Relaxed crystal structures

RbNaO (P4/nmm), relaxed in PBEsol:
{"group": "P4/nmm", "origin": 2, "cell": {"a": 4.044, "c": 6.483}, "sites": [["Na", "2a", 0.75, 0.25, 0], ["Rb", "2c", 0.25, 0.25, 0.6398], ["O", "2c", 0.25, 0.25, 0.1977]]}

KNa3O2 (I-42d), relaxed in HSE06:
{"group": "I-42d", "cell": {"a": 5.788, "c": 11.533}, "sites": [["K", "4a", 0, 0, 0], ["Na", "4b", 0, 0, 0.5], ["Na", "8c", 0, 0, 0.2582], ["O", "8d", 0.2791, 0.25, 0.125]]}
